Relaxed point defects in Rb3Sc3PoSe5 (Cm)

Each is one defect in a periodic cell, named by the atoms that it adds and removes. Nearby atoms may have rearranged, and its site needn't be the most stable one. Unless it was free, the lattice is the bulk crystal's, which may come from another functional.

One Se vacancy (Po5Rb15Sc15Se24, net moment 1.1 μB), relaxed in r2SCAN:
59
Lattice="0 -12.2763 0 -9.4585 0 8.0324 -8.2667 18.4145 -8.0271" pbc="T T T"
Se -7.058 4.09 -6.601
Se -7.034 8.181 -6.613
Po -6.99 12.243 -6.364
Rb -6.04 6.119 -3.963
Rb -9.341 8.3 -3.969
Rb -12.877 10.088 -3.951
Rb -9.574 12.286 -3.985
Rb -12.863 14.465 -3.963
Rb -5.823 2.185 -3.935
Rb -9.346 3.965 -3.939
Rb -5.765 10.059 -3.944
Se -15.351 6.1 -1.551
Se -8.185 10.271 -1.558
Se -4.687 -4.156 -1.506
Se -4.683 -0.004 -1.498
Se -8.265 1.99 -1.491
Se -4.709 4.139 -1.496
Se -11.806 4.159 -1.493
Se -8.217 6.139 -1.496
Se -15.292 10.282 -1.457
Se -15.358 14.336 -1.549
Se -11.82 8.173 -1.449
Se -11.774 12.235 -1.45
Sc -14.316 8.129 -0.191
Sc -10.459 10.123 -0.189
Sc -14.125 12.447 -0.189
Sc -3.395 -6.151 -0.054
Sc -7.073 -4.024 -0.052
Sc -3.572 -2.15 -0.057
Sc -3.578 2.144 -0.061
Sc -10.668 2.162 -0.059
Sc -7.122 3.991 -0.056
Sc -10.488 6.141 -0.06
Sc -6.941 0.013 -0.043
Sc -14.205 4.029 -0.039
Sc -17.63 6.125 -0.049
Se -2.323 -8.196 1.432
Se -9.424 -4.067 1.418
Se -2.322 -4.095 1.433
Se -5.878 -2.053 1.428
Se -5.89 2.047 1.438
Se -12.991 2.052 1.424
Se -9.44 4.094 1.435
Po -5.873 -6.148 1.675
Po -9.491 -0.027 1.661
Po -2.346 -0.003 1.664
Po -12.975 6.221 1.671
Rb -8.175 -2.18 4.028
Rb -8.394 -6.153 4.055
Rb -11.664 -3.987 4.138
Rb -11.959 0.037 4.106
Rb -4.849 0.005 4.054
Rb -8.188 2.198 4.054
Rb -11.74 3.98 4.078
Se -10.566 -6.145 6.542
Se -10.618 -2 6.527
Se -10.62 2 6.521
Sc -9.491 -8.291 7.973
Sc -9.497 -3.992 7.989
